Relaxed structures from a DFT study of gaseous La(SiH3)Cl2; name: dichloro(silyl)lanthanum

They can include metastable forms and fragments. An ion may have rearranged or come apart. Learned potentials proposed many of the starting structures.

The neutral form of La(SiH3)Cl2 (2 Cl, 3 H, 1 La and 1 Si atoms, singlet), relaxed in ωB97X-D3(BJ):
7
pbc="F F F"
La 1.003 -0.512 -1.305
Si -1.095 0.281 0.679
H -0.574 0.559 2.053
H -1.863 1.512 0.301
H -2.151 -0.766 0.877
Cl 2.38 1.528 -2.081
Cl 2.299 -2.603 -0.524

The cation of La(SiH3)Cl2 (2 Cl, 3 H, 1 La and 1 Si atoms, charge +1, doublet), relaxed in ωB97X-D3(BJ):
7
pbc="F F F"
La 1.206 -0.678 -1.866
Si -1.256 0.28 0.724
H -0.232 0.621 1.73
H -2.034 1.409 0.175
H -2.014 -0.966 0.959
Cl 2.279 1.57 -1.625
Cl 2.051 -2.236 -0.097

The anion of La(SiH3)Cl2 (2 Cl, 3 H, 1 La and 1 Si atoms, charge -1, doublet), relaxed in ωB97X-D3(BJ):
7
pbc="F F F"
La 1.122 -0.518 -1.266
Si -1.143 0.28 0.679
H -0.801 0.373 2.147
H -1.819 1.612 0.451
H -2.338 -0.647 0.716
Cl 2.472 1.544 -2.28
Cl 2.507 -2.644 -0.448

The neutral form of La(SiH3)Cl (1 Cl, 3 H, 1 La and 1 Si atoms, doublet), relaxed in ωB97X-D3(BJ):
6
pbc="F F F"
La 1.28 0.785 -1.212
Si -0.862 -0.194 0.409
H -0.918 -1.102 1.59
H -2.287 0.111 0.06
H -0.43 1.153 1.049
Cl 3.217 -0.754 -1.896

The cation of La(SiH3)Cl (1 Cl, 3 H, 1 La and 1 Si atoms, charge +1, singlet), relaxed in ωB97X-D3(BJ):
6
pbc="F F F"
La 0.818 0.853 -1.65
Si -0.817 -0.231 0.352
H -0.463 -1.303 1.306
H -2.27 0.075 0.401
H -0.167 1.065 0.934
Cl 2.9 -0.46 -1.343

The anion of La(SiH3)Cl (1 Cl, 3 H, 1 La and 1 Si atoms, charge -1, singlet), relaxed in ωB97X-D3(BJ):
6
pbc="F F F"
La 1.393 0.837 -1.38
Si -0.803 0.053 0.546
H -0.742 -1.198 1.388
H -2.185 -0.065 -0.06
H -1.043 1.11 1.605
Cl 3.381 -0.736 -2.1
